Relaxed point defects in SbNa3Sr2O6 (Fddd)

Each is one defect in a periodic cell, named by the atoms that it adds and removes. Nearby atoms may have rearranged, and its site needn't be the most stable one. Unless it was free, the lattice is the bulk crystal's, which may come from another functional.

Sb in place of one O atom (Na18O35Sb7Sr12, charge +7), loosely relaxed in r2SCAN:
72
Lattice="0 9.8023 0 10.1716 4.9012 0 0 4.9012 -10.3833" pbc="T T T"
Na 9.337 13.461 -9.994
Na 2.608 13.389 -9.81
Na 5.829 8.495 -9.699
Sr 5.937 13.503 -9.587
Sr 9.126 18.447 -9.612
Sr 2.514 8.382 -9.538
O 5.654 10.909 -9.268
O 2.319 5.838 -9.191
O 2.35 11.006 -9.165
O 6.44 15.998 -9.245
O 9.764 11.077 -9.148
O 9.632 15.975 -9.121
Na 7.714 11.516 -8.218
O 8.004 13.874 -8.035
Na 4.312 5.831 -7.893
Sb 0.938 5.674 -7.815
Sb 4.366 10.965 -7.788
Sb 0.959 11.397 -7.835
O 4.222 12.909 -7.843
O 0.91 13.395 -7.778
Sb 7.764 15.817 -7.812
O 4.029 9.05 -7.735
O 7.889 7.946 -7.51
O 2.281 6.169 -6.472
O 2.403 11.058 -6.508
O 9.733 15.807 -6.512
O 9.719 10.786 -6.442
O 6.42 15.587 -6.395
O 5.7 10.924 -6.341
Na 7.754 9.84 -6.229
Sr 5.675 8.162 -6.134
Na 6.093 13.337 -5.957
Sr 9.428 13.305 -6.047
Sr 2.796 13.535 -5.923
Na 9.631 8.245 -5.729
Na 2.593 8.517 -5.707
Sr 7.666 6.065 -4.257
Sr 0.888 6.033 -4.207
O 7.314 8.603 -4.201
Na 0.93 10.926 -4.205
Sr 4.264 10.934 -4.238
O 7.957 13.363 -4.164
O 1.149 3.546 -4.075
O 4.423 8.441 -4.066
O 0.688 8.533 -4.078
Na 4.244 6.014 -4.041
Na 7.573 11.075 -3.989
O 4.078 13.433 -3.943
O 5.949 6.511 -2.65
O 9.364 15.41 -2.655
Sb 2.551 3.58 -2.557
O 2.552 5.574 -2.561
Na 2.546 8.503 -2.574
Sb 5.928 8.516 -2.643
Na 9.358 8.501 -2.648
O 5.924 10.52 -2.582
O 2.581 11.391 -2.589
O 9.354 11.411 -2.628
Na 5.94 13.417 -2.588
Sb 9.374 13.411 -2.633
Na 7.612 6.063 -1.163
O 4.49 8.535 -1.162
O 7.42 8.46 -1.214
O 7.846 13.46 -1.245
O 1.058 3.619 -1.133
O 0.577 8.468 -1.123
Na 4.247 10.953 -1.068
Sr 0.876 1.118 -0.997
O 3.972 3.544 -1.034
Na 0.871 6.092 -0.983
Sr 4.259 6.052 -0.965
Sr 7.671 10.964 -1.003

Sb in place of one O atom (Na18O35Sb7Sr12, charge -1), loosely relaxed in r2SCAN:
72
Lattice="0 9.8023 0 10.1716 4.9012 0 0 4.9012 -10.3833" pbc="T T T"
Na 5.969 8.581 -9.457
Sr 6.07 13.447 -9.53
Na 2.534 13.48 -9.463
Na 9.347 13.504 -9.527
Sr 9.296 18.405 -9.495
O 2.287 6.002 -9.385
Sr 2.577 8.502 -9.404
O 5.796 11.056 -9.285
O 9.152 15.934 -9.263
O 6.284 15.984 -9.257
O 9.526 11.044 -9.235
O 2.806 11.141 -9.248
Na 4.434 15.493 -8.169
O 0.683 8.222 -7.932
O 4.318 9.187 -7.935
Na 0.85 11.234 -7.886
O 7.699 13.926 -7.851
Sb 0.806 6.129 -7.83
O 7.631 8.156 -7.768
Na 7.612 10.907 -7.753
Sb 4.315 11.126 -7.84
O 4.294 13.127 -7.844
O 0.818 13.851 -7.801
Sb 7.725 15.935 -7.799
O 2.877 11.108 -6.39
O 6.349 15.826 -6.376
O 9.204 15.962 -6.36
Na 2.043 9.171 -6.295
O 9.492 10.945 -6.33
O 5.72 11.109 -6.349
Na 5.911 13.537 -6.15
Sb 2.93 6.631 -6.096
Sr 5.708 8.42 -6.145
Na 9.253 8.586 -6.146
Sr 2.489 13.409 -6.051
Sr 9.252 13.404 -6.107
Sr 7.629 6.15 -4.309
Sr 4.249 10.987 -4.29
Na 7.55 11.004 -4.302
Sr 0.665 6.034 -4.153
Na 0.758 11.044 -4.174
O 7.386 8.624 -4.058
O 1.055 3.587 -3.981
O 0.482 8.659 -4.021
O 7.785 13.456 -4.02
Na 4.326 5.923 -3.876
O 4.541 8.547 -3.934
O 3.975 13.437 -3.942
Na 2.507 8.439 -2.732
O 9.259 5.734 -2.565
Na 9.304 8.435 -2.568
Sb 5.973 8.589 -2.574
O 5.944 10.625 -2.573
O 2.511 11.413 -2.602
O 9.238 11.505 -2.557
Na 5.914 13.346 -2.55
Sb 9.248 13.512 -2.584
Sb 2.514 3.631 -2.535
O 2.475 5.646 -2.48
O 5.995 6.564 -2.523
O 0.553 8.524 -1.168
O 7.463 8.555 -1.172
O 3.98 3.595 -1.109
O 1.057 3.669 -1.105
O 4.537 8.613 -1.108
O 7.81 13.547 -1.128
Na 4.173 10.965 -0.99
Sr 0.827 1.192 -0.912
Na 0.814 6.119 -0.862
Sr 4.239 6.113 -0.857
Na 7.602 6.111 -0.918
Sr 7.625 11.036 -0.898

Sb in place of one O atom (Na18O35Sb7Sr12, charge -3), loosely relaxed in r2SCAN:
72
Lattice="0 9.8023 0 10.1716 4.9012 0 0 4.9012 -10.3833" pbc="T T T"
O 2.661 5.909 -9.694
O 8.998 11.114 -9.624
Na 5.975 8.583 -9.493
Sr 6.142 13.395 -9.541
Na 9.381 13.452 -9.451
Sr 9.271 18.5 -9.478
Na 2.546 13.464 -9.423
Sr 2.58 8.369 -9.272
O 5.751 11.052 -9.286
O 6.311 15.974 -9.262
O 9.129 15.984 -9.271
O 2.82 11.134 -9.244
Na 4.422 15.44 -8.281
O 4.385 9.165 -7.953
Na 0.841 11.047 -7.879
O 7.61 8.18 -7.765
O 0.735 8.732 -7.813
Na 7.593 10.899 -7.802
Sb 4.313 11.099 -7.843
O 4.315 13.1 -7.833
O 7.689 13.95 -7.827
Sb 7.734 15.96 -7.798
Sb 0.763 6.038 -7.707
O 0.799 13.704 -7.712
O 2.921 11.06 -6.36
O 5.736 11.106 -6.352
O 6.353 15.845 -6.376
O 9.16 16.001 -6.316
Sb 2.995 6.605 -6.177
O 9.394 10.905 -6.151
Na 5.913 13.564 -6.184
Sr 5.698 8.416 -6.135
Na 9.221 8.561 -6.104
Sr 9.282 13.419 -6.136
Na 2.026 9.14 -6.014
Sr 2.493 13.362 -6.041
Na 7.633 10.988 -4.362
Sr 7.62 6.13 -4.306
Sr 4.299 11.036 -4.286
Sr 0.74 6.066 -4.137
O 7.385 8.61 -4.076
Na 0.758 11.072 -4.134
O 1.07 3.603 -3.95
O 0.53 8.66 -4.021
O 7.811 13.455 -4.022
O 4.529 8.614 -3.915
O 3.985 13.448 -3.908
Na 4.288 5.958 -3.838
O 9.291 5.725 -2.6
Na 2.527 8.599 -2.601
Sb 5.984 8.609 -2.583
O 5.979 10.652 -2.589
O 2.504 11.402 -2.614
O 9.277 11.501 -2.559
Na 5.928 13.327 -2.554
Sb 9.271 13.513 -2.586
Sb 2.525 3.616 -2.49
O 5.987 6.577 -2.541
Na 9.332 8.442 -2.546
O 2.478 5.635 -2.434
O 0.551 8.529 -1.158
O 7.468 8.601 -1.22
O 7.806 13.519 -1.17
O 4.008 3.604 -1.099
O 1.08 3.66 -1.07
O 4.583 8.593 -1.116
Na 7.615 6.117 -0.953
Na 4.172 10.952 -0.975
Sr 7.653 11.05 -0.896
Sr 0.797 1.213 -0.777
Na 0.836 6.094 -0.776
Sr 4.241 6.095 -0.832

Sb in place of one O atom (Na18O35Sb7Sr12, charge +2, atomic moments summing to 0.6 μB), loosely relaxed in r2SCAN:
72
Lattice="0 9.8023 0 10.1716 4.9012 0 0 4.9012 -10.3833" pbc="T T T"
Sr 2.483 8.563 -9.665
Na 9.061 13.518 -9.741
Sr 9.261 18.353 -9.565
Na 5.908 8.54 -9.495
Na 2.484 13.529 -9.498
Sr 5.909 13.461 -9.543
O 2.267 6.082 -9.411
O 9.326 11.095 -9.414
O 5.549 10.882 -9.259
O 2.729 11.047 -9.28
O 6.147 15.947 -9.279
O 9.069 15.872 -9.275
Sb 0.592 6.176 -7.996
Na 4.242 6.118 -7.881
O 7.57 8.119 -7.858
Sb 4.147 11.133 -7.859
O 4.191 13.124 -7.874
O 7.642 13.876 -7.867
O 0.787 4.203 -7.829
Na 7.494 10.976 -7.849
Na 0.786 11.255 -7.838
Sb 7.609 15.9 -7.84
O 3.97 8.913 -7.677
O 5.571 11.041 -6.454
O 6.171 6.04 -6.385
O 9.318 10.928 -6.373
O 2.723 11.161 -6.442
O 9.072 15.941 -6.418
Sb 2.438 8.606 -6.348
Na 9.231 8.538 -6.226
Na 5.958 13.439 -6.237
Sr 5.933 8.561 -6.11
Sr 9.282 13.444 -6.132
Sr 2.572 13.664 -6.148
O 2.76 6.604 -5.963
Na 4.554 5.905 -4.467
Sr 0.6 5.942 -4.393
Na 0.861 11.012 -4.353
Sr 7.669 6.138 -4.337
Sr 4.231 11.019 -4.345
Na 7.598 11.03 -4.286
O 1.111 3.563 -4.13
O 7.43 8.636 -4.079
O 7.905 13.416 -4.117
O 4.005 13.48 -4.092
O 0.647 8.492 -4.039
O 4.584 8.585 -4.024
Na 2.753 7.517 -3.743
Sb 2.537 3.65 -2.676
O 2.503 5.644 -2.705
Na 9.311 8.568 -2.657
Na 5.95 13.4 -2.652
O 9.356 15.452 -2.717
O 5.961 6.575 -2.641
Sb 5.995 8.598 -2.619
O 5.943 10.621 -2.627
O 2.536 11.441 -2.613
O 9.319 11.432 -2.613
Sb 9.335 13.445 -2.644
Na 2.561 9.226 -2.191
O 3.965 3.64 -1.201
O 1.049 3.736 -1.247
O 7.434 8.531 -1.173
O 0.604 8.56 -1.176
O 4.507 8.623 -1.193
O 7.867 13.517 -1.231
Sr 0.713 1.301 -0.983
Sr 4.222 6.131 -1.01
Na 7.621 6.077 -1.043
Na 0.848 6.151 -1.04
Sr 7.613 11.047 -0.949
Na 4.296 11.089 -0.919

Sb in place of one O atom (Na18O35Sb7Sr12, charge +6, atomic moments summing to 0.7 μB), loosely relaxed in r2SCAN:
72
Lattice="0 9.8023 0 10.1716 4.9012 0 0 4.9012 -10.3833" pbc="T T T"
Na 9.32 13.479 -9.94
Na 2.622 13.372 -9.755
Na 5.837 8.503 -9.562
Sr 5.945 13.492 -9.586
Sr 9.136 18.429 -9.604
Sr 2.515 8.394 -9.512
O 5.67 10.932 -9.265
O 2.319 5.823 -9.194
O 2.554 11.069 -9.178
O 6.394 15.969 -9.236
O 9.481 15.98 -9.169
O 9.769 11.075 -9.136
Na 7.694 11.488 -8.196
O 7.939 13.857 -7.993
Na 4.332 15.612 -7.894
Sb 0.94 5.621 -7.817
O 4.079 9.039 -7.774
Sb 4.338 10.987 -7.802
Sb 0.96 11.186 -7.845
O 4.289 12.958 -7.802
O 0.919 13.316 -7.794
Sb 7.753 15.835 -7.806
O 7.795 7.999 -7.572
O 2.269 6.161 -6.476
O 2.536 11.059 -6.464
O 9.533 15.849 -6.474
O 9.719 10.746 -6.441
O 5.704 10.916 -6.357
O 6.386 15.616 -6.39
Na 7.739 9.836 -6.21
Sr 5.659 8.172 -6.138
Sr 9.435 13.315 -6.078
Na 6.094 13.345 -6.047
Sr 2.794 13.513 -5.938
Na 9.652 8.258 -5.81
Na 2.597 8.555 -5.735
Sr 7.688 6.073 -4.284
Sr 4.274 10.948 -4.251
Sr 0.893 6.037 -4.22
O 7.315 8.612 -4.198
Na 0.923 10.936 -4.188
O 7.967 13.366 -4.175
O 1.145 3.548 -4.069
O 0.693 8.537 -4.089
O 4.42 8.451 -4.06
Na 4.262 6.009 -4.046
Na 7.569 11.086 -3.989
O 4.066 13.439 -3.937
O 5.962 6.509 -2.657
Na 9.351 8.519 -2.651
O 9.37 15.415 -2.651
O 2.55 5.584 -2.565
Na 2.558 8.505 -2.573
Sb 5.935 8.514 -2.643
O 5.93 10.52 -2.58
O 2.579 11.391 -2.587
O 9.354 11.409 -2.635
Na 5.944 13.433 -2.588
Sb 9.375 13.415 -2.647
Sb 2.55 3.585 -2.549
O 7.859 13.461 -1.256
Na 7.612 6.062 -1.16
O 4.499 8.536 -1.171
O 7.434 8.467 -1.218
O 1.057 3.629 -1.124
O 0.584 8.471 -1.143
Na 4.262 10.956 -1.063
Sr 0.878 1.123 -0.987
O 3.963 3.546 -1.032
Sr 4.267 6.047 -0.951
Na 0.867 6.097 -1.001
Sr 7.668 10.975 -0.977

Sb in place of one O atom (Na18O35Sb7Sr12, charge -2, atomic moments summing to 0.7 μB), loosely relaxed in r2SCAN:
72
Lattice="0 9.8023 0 10.1716 4.9012 0 0 4.9012 -10.3833" pbc="T T T"
O 2.59 5.947 -9.645
Na 6.011 8.577 -9.502
Sr 6.059 13.459 -9.528
Na 9.345 13.512 -9.499
Sr 9.324 18.386 -9.482
Na 2.539 13.473 -9.441
Sr 2.601 8.401 -9.314
O 2.82 11.119 -9.251
O 5.806 11.084 -9.294
O 9.356 11.071 -9.318
O 9.141 15.931 -9.264
O 6.306 15.999 -9.255
Na 4.415 15.481 -8.253
O 4.423 9.172 -7.998
Na 0.849 10.968 -7.887
Sb 0.687 6.136 -7.789
O 7.637 8.171 -7.764
O 0.669 8.505 -7.849
Na 7.568 10.861 -7.756
Sb 4.32 11.1 -7.848
O 4.286 13.101 -7.834
O 0.783 13.811 -7.767
O 7.667 13.942 -7.841
Sb 7.729 15.952 -7.791
O 2.898 11.037 -6.389
O 6.364 15.843 -6.36
O 9.396 10.948 -6.252
O 5.723 11.112 -6.348
O 9.186 15.978 -6.33
Sb 2.994 6.65 -6.164
Na 5.866 13.571 -6.162
Sr 5.702 8.42 -6.141
Na 9.24 8.576 -6.12
Sr 2.465 13.365 -6.077
Sr 9.201 13.42 -6.105
Na 1.941 9.145 -5.99
Sr 7.631 6.15 -4.286
Sr 4.284 11.012 -4.29
Na 7.597 10.995 -4.321
Sr 0.709 6.062 -4.153
Na 0.735 11.085 -4.135
O 1.056 3.611 -3.976
O 7.405 8.62 -4.047
O 0.5 8.676 -4.026
O 7.795 13.463 -3.99
Na 4.318 5.963 -3.85
O 4.558 8.577 -3.915
O 3.979 13.45 -3.949
O 9.276 5.735 -2.551
Na 2.543 8.504 -2.645
Sb 5.992 8.594 -2.564
O 5.972 10.633 -2.575
O 2.507 11.416 -2.639
O 9.267 11.511 -2.555
Sb 9.265 13.521 -2.571
Sb 2.525 3.634 -2.53
O 2.484 5.653 -2.47
O 6.015 6.565 -2.508
Na 9.325 8.46 -2.547
Na 5.923 13.354 -2.548
O 0.569 8.522 -1.168
O 7.477 8.575 -1.163
O 3.996 3.604 -1.125
O 1.08 3.667 -1.094
O 4.561 8.593 -1.12
O 7.822 13.544 -1.121
Na 4.162 10.967 -0.984
Sr 0.865 1.196 -0.858
Sr 7.641 11.047 -0.897
Na 0.855 6.092 -0.828
Sr 4.255 6.087 -0.838
Na 7.645 6.134 -0.848

Sb in place of one Na atom (Na17O36Sb7Sr12, charge +4), loosely relaxed in r2SCAN:
72
Lattice="0 9.8023 0 10.1716 4.9012 0 0 4.9012 -10.3833" pbc="T T T"
O 2.228 11.145 -9.927
O 9.641 15.813 -9.924
Na 2.53 13.471 -9.477
Sr 5.934 13.477 -9.525
Na 9.343 13.486 -9.481
Sr 2.558 8.617 -9.432
Na 5.938 8.574 -9.383
Sr 9.311 18.339 -9.432
O 2.306 6.11 -9.264
O 9.561 11.044 -9.264
O 5.673 10.988 -9.164
O 6.196 15.965 -9.163
Na 0.85 11.026 -7.905
O 0.853 4.107 -7.807
Sb 0.848 6.126 -7.821
Na 4.153 6.076 -7.798
O 0.845 8.144 -7.807
O 7.595 8.067 -7.781
O 4.276 9.085 -7.783
Na 7.713 11.08 -7.795
O 4.23 12.981 -7.815
O 7.641 13.973 -7.818
Sb 4.46 11.041 -7.59
Sb 7.409 15.912 -7.589
O 2.311 6.164 -6.389
O 2.841 10.987 -6.432
O 9.556 10.988 -6.389
O 9.03 15.965 -6.433
O 6.047 6.043 -6.191
Na 2.567 8.559 -6.161
Na 9.302 8.592 -6.16
O 5.821 11.106 -6.19
Sr 2.511 13.479 -6.112
Na 5.939 13.474 -6.056
Sr 9.36 13.476 -6.113
Sr 5.934 8.574 -6.004
Sr 0.847 6.126 -4.434
Na 4.328 6.168 -4.356
Na 7.537 10.981 -4.358
Sr 7.69 6.111 -4.197
Sr 4.178 11.039 -4.195
Na 0.851 11.026 -4.139
O 1.078 3.691 -3.974
O 3.922 3.865 -3.993
O 0.618 8.561 -3.973
O 4.467 8.557 -4.041
O 7.4 8.592 -4.042
O 7.945 13.285 -3.994
Sb 2.517 3.725 -2.592
O 5.935 6.547 -2.629
Na 2.612 8.457 -2.611
Sb 5.934 8.575 -2.606
Na 9.256 8.695 -2.613
O 5.932 10.603 -2.628
Sb 9.35 13.427 -2.591
Na 5.931 13.477 -2.597
O 2.476 11.55 -2.53
O 9.392 15.404 -2.532
O 2.285 5.879 -2.383
O 9.583 11.273 -2.384
O 3.905 3.708 -1.162
O 7.376 8.52 -1.168
O 4.493 8.632 -1.168
O 7.961 13.445 -1.161
O 0.972 4.031 -1.111
O 0.724 8.224 -1.111
Sr 0.848 1.224 -0.853
Sb 0.847 6.128 -0.913
Sr 4.323 6.146 -0.895
Na 7.694 6.147 -0.947
Na 4.171 11.007 -0.946
Sr 7.547 11.006 -0.896

Sb in place of one Na atom (Na17O36Sb7Sr12, charge +2), relaxed in r2SCAN:
72
Lattice="0 9.8023 0 10.1716 4.9012 0 0 4.9012 -10.3833" pbc="T T T"
Sr 5.934 13.476 -9.477
Sr 2.567 8.588 -9.437
Na 2.588 13.474 -9.406
Na 9.279 13.481 -9.408
Sr 9.301 18.367 -9.438
O 2.301 6.088 -9.273
Na 5.937 8.577 -9.319
O 9.566 11.065 -9.273
O 5.727 10.974 -9.207
O 2.851 11.078 -9.21
O 9.017 15.878 -9.208
O 6.141 15.98 -9.206
O 0.857 4.113 -7.814
Sb 0.848 6.126 -7.832
Na 4.24 6.106 -7.789
O 0.839 8.139 -7.814
O 7.623 8.138 -7.769
O 4.245 9.014 -7.769
Na 0.849 11.025 -7.823
Sb 4.268 11.032 -7.761
Na 7.63 11.047 -7.788
O 4.26 13.05 -7.77
O 7.609 13.905 -7.772
Sb 7.6 15.922 -7.762
O 2.31 6.172 -6.392
O 9.559 10.979 -6.392
O 6.161 6.071 -6.313
O 2.789 10.988 -6.333
O 5.707 11.082 -6.313
O 9.08 15.964 -6.334
Na 2.56 8.588 -6.178
Na 9.306 8.563 -6.184
Na 5.938 13.478 -6.202
Sr 5.934 8.577 -6.085
Sr 2.542 13.471 -6.136
Sr 9.326 13.482 -6.137
Sr 0.849 6.125 -4.456
Sr 7.629 6.113 -4.296
Na 4.312 6.181 -4.329
Na 0.85 11.026 -4.313
Sr 4.241 11.039 -4.296
Na 7.566 10.972 -4.326
O 1.094 3.689 -4.018
O 3.937 3.857 -4.003
O 4.481 8.548 -4.041
O 0.602 8.563 -4.018
O 7.388 8.604 -4.042
O 7.931 13.295 -4.003
Sb 2.524 3.641 -2.626
O 5.936 6.546 -2.615
Na 2.613 8.589 -2.641
Sb 5.935 8.576 -2.604
Na 9.255 8.561 -2.645
O 5.935 10.607 -2.615
O 2.506 11.467 -2.602
Na 5.932 13.477 -2.6
Sb 9.343 13.509 -2.626
O 9.364 15.485 -2.604
O 2.314 5.865 -2.411
O 9.552 11.287 -2.413
O 3.904 3.676 -1.19
O 1.016 3.854 -1.207
O 0.679 8.394 -1.204
O 7.384 8.534 -1.167
O 4.486 8.618 -1.167
O 7.962 13.476 -1.191
Sb 0.846 6.125 -1.032
Sr 0.848 1.225 -0.89
Sr 4.327 6.129 -0.863
Na 7.661 6.154 -0.932
Na 4.21 10.997 -0.93
Sr 7.542 11.023 -0.861

Sb in place of one Na atom (Na17O36Sb7Sr12, charge +3, atomic moments summing to 0.8 μB), loosely relaxed in r2SCAN:
72
Lattice="0 9.8023 0 10.1716 4.9012 0 0 4.9012 -10.3833" pbc="T T T"
O 2.285 11.122 -9.816
O 9.591 15.832 -9.816
Na 2.525 13.478 -9.465
Sr 5.933 13.478 -9.522
Na 9.348 13.477 -9.466
Sr 2.57 8.586 -9.445
Na 5.938 8.575 -9.417
Sr 9.301 18.366 -9.443
O 2.304 6.094 -9.25
O 9.565 11.058 -9.25
O 5.679 10.984 -9.175
O 6.192 15.969 -9.173
Na 0.853 11.022 -7.875
O 0.843 4.107 -7.796
Sb 0.849 6.124 -7.807
Na 4.169 6.092 -7.785
O 0.854 8.143 -7.797
O 7.593 8.083 -7.783
O 4.277 9.066 -7.785
Na 7.703 11.062 -7.787
O 4.231 12.984 -7.817
O 7.641 13.969 -7.821
Sb 4.431 11.032 -7.622
Sb 7.438 15.919 -7.62
O 2.307 6.163 -6.37
O 2.834 10.981 -6.429
O 9.56 10.987 -6.372
O 9.037 15.969 -6.431
O 6.065 6.052 -6.224
Na 2.554 8.56 -6.153
O 5.804 11.096 -6.226
Na 9.311 8.59 -6.15
Sr 2.516 13.478 -6.107
Na 5.938 13.472 -6.055
Sr 9.353 13.474 -6.107
Sr 5.934 8.576 -6.012
Sr 0.846 6.126 -4.377
Na 4.287 6.154 -4.305
Na 7.574 11.004 -4.301
Sr 7.675 6.122 -4.218
Na 0.848 11.027 -4.16
Sr 4.193 11.029 -4.218
O 1.091 3.663 -3.995
O 4.469 8.548 -4.038
O 0.603 8.591 -3.996
O 7.399 8.607 -4.038
O 7.905 13.359 -4.021
O 3.964 13.595 -4.023
Sb 2.547 3.696 -2.604
O 5.939 6.555 -2.624
Na 2.585 8.478 -2.603
Sb 5.934 8.577 -2.602
Na 9.281 8.674 -2.598
O 5.928 10.6 -2.621
O 2.498 11.509 -2.554
Na 5.931 13.477 -2.598
Sb 9.321 13.458 -2.601
O 9.368 15.447 -2.553
O 2.424 5.776 -2.484
O 9.448 11.377 -2.478
O 3.952 3.661 -1.161
O 7.377 8.532 -1.161
O 4.49 8.622 -1.163
O 7.915 13.492 -1.159
O 1.031 3.898 -1.115
O 0.666 8.356 -1.114
Na 7.683 6.153 -0.957
Na 4.179 11.003 -0.958
Sr 0.848 1.225 -0.871
Sb 0.849 6.126 -0.854
Sr 4.315 6.124 -0.904
Sr 7.555 11.029 -0.901

Sb in place of one Na atom (Na17O36Sb7Sr12, charge +1, atomic moments summing to 0.8 μB), loosely relaxed in r2SCAN:
72
Lattice="0 9.8023 0 10.1716 4.9012 0 0 4.9012 -10.3833" pbc="T T T"
Sr 2.575 8.572 -9.47
Na 2.556 13.468 -9.453
Sr 5.949 13.453 -9.48
Sr 9.305 18.358 -9.451
Na 5.916 8.55 -9.388
Na 9.302 13.507 -9.414
O 2.282 6.086 -9.269
O 2.859 11.05 -9.223
O 5.734 10.96 -9.225
O 9.553 11.067 -9.239
O 8.981 15.865 -9.183
O 6.127 15.952 -9.201
O 0.85 4.108 -7.816
Sb 0.845 6.12 -7.813
Na 4.227 6.094 -7.8
O 0.856 8.135 -7.798
O 7.611 8.128 -7.773
O 4.249 8.994 -7.781
Na 0.84 10.996 -7.836
Sb 4.273 11.014 -7.787
Na 7.636 11.037 -7.787
O 4.253 13.032 -7.803
Sb 7.582 15.909 -7.754
O 7.59 13.888 -7.745
O 2.315 6.156 -6.374
O 2.797 10.965 -6.358
O 9.573 10.975 -6.356
O 6.135 6.068 -6.311
O 5.716 11.062 -6.34
O 9.065 15.951 -6.331
Na 9.328 8.546 -6.154
Na 2.559 8.571 -6.188
Sr 2.54 13.445 -6.16
Na 5.894 13.466 -6.158
Sr 5.942 8.568 -6.099
Sr 9.323 13.469 -6.121
Sr 0.887 6.119 -4.386
Sr 7.621 6.106 -4.302
Na 4.325 6.159 -4.349
Na 0.827 11.019 -4.303
Sr 4.254 10.979 -4.329
Na 7.595 10.978 -4.318
O 1.063 3.616 -4.107
O 7.393 8.602 -4.051
O 4.092 13.542 -4.127
O 4.491 8.523 -4.046
O 0.583 8.594 -4.03
O 7.936 13.315 -3.993
Sb 2.649 3.57 -2.702
O 9.325 5.738 -2.612
O 5.933 6.541 -2.623
Na 2.581 8.602 -2.597
Sb 5.942 8.567 -2.607
Na 9.275 8.579 -2.647
O 5.953 10.597 -2.631
O 2.531 11.401 -2.611
Na 5.976 13.409 -2.608
Sb 9.35 13.552 -2.601
O 9.545 11.356 -2.392
O 2.269 6.266 -2.306
O 7.392 8.529 -1.177
O 0.618 8.622 -1.183
O 4.517 8.616 -1.161
O 7.929 13.494 -1.184
O 4.068 3.575 -1.134
O 0.833 4.031 -1.032
Sb 0.839 6.141 -0.974
Sr 0.796 1.33 -0.892
Sr 4.31 6.101 -0.896
Na 7.628 6.137 -0.949
Na 4.227 10.969 -0.94
Sr 7.55 11.026 -0.86

Sb in place of one Sr atom (Na18O36Sb7Sr11, charge +3), loosely relaxed in r2SCAN:
72
Lattice="0 9.8023 0 10.1716 4.9012 0 0 4.9012 -10.3833" pbc="T T T"
Sr 2.504 8.596 -9.45
Sr 5.93 13.484 -9.512
Na 5.939 8.578 -9.379
Na 2.559 13.486 -9.391
Na 9.302 13.476 -9.388
Sr 9.362 18.366 -9.447
O 5.626 10.975 -9.283
O 6.239 15.989 -9.279
O 2.731 11.074 -9.229
O 9.138 15.888 -9.227
O 2.311 6.083 -9.039
O 9.551 11.081 -9.036
Na 4.369 6.164 -7.861
Na 7.492 11.007 -7.864
O 7.667 8.156 -7.784
O 4.205 9.003 -7.79
Na 0.846 11.023 -7.768
Sb 4.206 11.025 -7.801
O 4.217 13.048 -7.819
O 7.644 13.911 -7.816
Sb 7.661 15.937 -7.801
Sb 0.848 6.129 -7.679
O 0.81 4.17 -7.641
O 0.882 8.09 -7.64
O 6.197 6.075 -6.379
O 5.668 11.083 -6.376
O 2.758 10.997 -6.326
Na 5.927 13.483 -6.264
O 9.11 15.955 -6.326
Sr 5.935 8.579 -6.105
Sr 2.591 13.465 -6.105
Sr 9.27 13.489 -6.103
Na 2.59 8.593 -6.044
Na 9.283 8.564 -6.041
O 2.142 6.195 -5.86
O 9.722 10.966 -5.86
Na 0.854 11.011 -4.455
Sb 0.845 6.133 -4.273
Sr 7.602 6.096 -4.293
Na 4.225 6.195 -4.292
Na 7.646 10.955 -4.287
Sr 4.264 11.062 -4.292
O 0.93 4.104 -4.129
O 0.766 8.162 -4.131
O 4.486 8.577 -4.054
O 7.379 8.578 -4.05
O 3.899 3.824 -4.02
O 7.966 13.333 -4.02
O 2.304 5.922 -2.849
O 9.562 11.242 -2.844
O 2.358 11.603 -2.778
O 9.506 15.36 -2.777
Sb 2.482 3.768 -2.631
O 5.894 6.545 -2.602
Na 2.6 8.472 -2.638
Sb 5.931 8.579 -2.614
Na 9.268 8.683 -2.641
O 5.97 10.613 -2.6
Sb 9.382 13.392 -2.629
Na 5.932 13.478 -2.596
O 3.88 3.741 -1.213
O 1.058 3.781 -1.227
O 0.635 8.477 -1.225
O 7.394 8.494 -1.179
O 4.468 8.663 -1.179
O 7.986 13.418 -1.208
Na 7.569 6.108 -1.018
Na 4.29 11.052 -1.021
Sr 0.845 1.227 -0.923
Na 0.849 6.129 -0.865
Sr 4.174 6.194 -0.917
Sr 7.69 10.963 -0.913
